Relaxed structures from a DFT study of gaseous Te(tBu); name: (tert-butyl)tellurium

They can include metastable forms and fragments. An ion may have rearranged or come apart. Learned potentials proposed many of the starting structures.

The neutral form of Te(tBu) (4 C, 9 H and 1 Te atoms, doublet), relaxed in ωB97X-D3(BJ):
14
pbc="F F F"
Te 1.001 -0.419 -2.253
C 0.971 -0.837 0.688
C 0.125 -0.047 -0.316
C -1.322 -0.544 -0.309
C 0.186 1.451 -0.01
H 2.02 -0.503 0.688
H 0.949 -1.918 0.477
H 0.569 -0.684 1.706
H -1.377 -1.621 -0.527
H -1.935 -0.014 -1.056
H -1.773 -0.367 0.684
H -0.384 2.038 -0.747
H 1.223 1.819 -0.011
H -0.251 1.646 0.987

The cation of Te(tBu) (4 C, 9 H and 1 Te atoms, charge +1, triplet), relaxed in ωB97X-D3(BJ):
14
pbc="F F F"
Te -1.295 -2.081 0.157
C 0.788 -0.43 -1.171
C -0.158 -0.254 0.019
C 0.589 -0.117 1.348
C -1.178 0.866 -0.201
H 1.493 -1.263 -1.029
H 0.248 -0.57 -2.121
H 1.384 0.493 -1.266
H -0.094 -0.032 2.208
H 1.291 -0.946 1.524
H 1.181 0.813 1.306
H -1.743 0.742 -1.138
H -1.884 0.963 0.638
H -0.623 1.816 -0.275

The anion of Te(tBu) (4 C, 9 H and 1 Te atoms, charge -1, singlet), relaxed in ωB97X-D3(BJ):
14
pbc="F F F"
Te 0.995 -0.397 -2.317
C 0.957 -0.824 0.712
C 0.145 -0.057 -0.337
C -1.306 -0.547 -0.308
C 0.18 1.438 -0.008
H 2.008 -0.494 0.713
H 0.951 -1.905 0.499
H 0.539 -0.665 1.73
H -1.362 -1.621 -0.545
H -1.914 -0.013 -1.056
H -1.76 -0.384 0.693
H -0.395 2.016 -0.75
H 1.214 1.819 -0.024
H -0.25 1.633 0.998
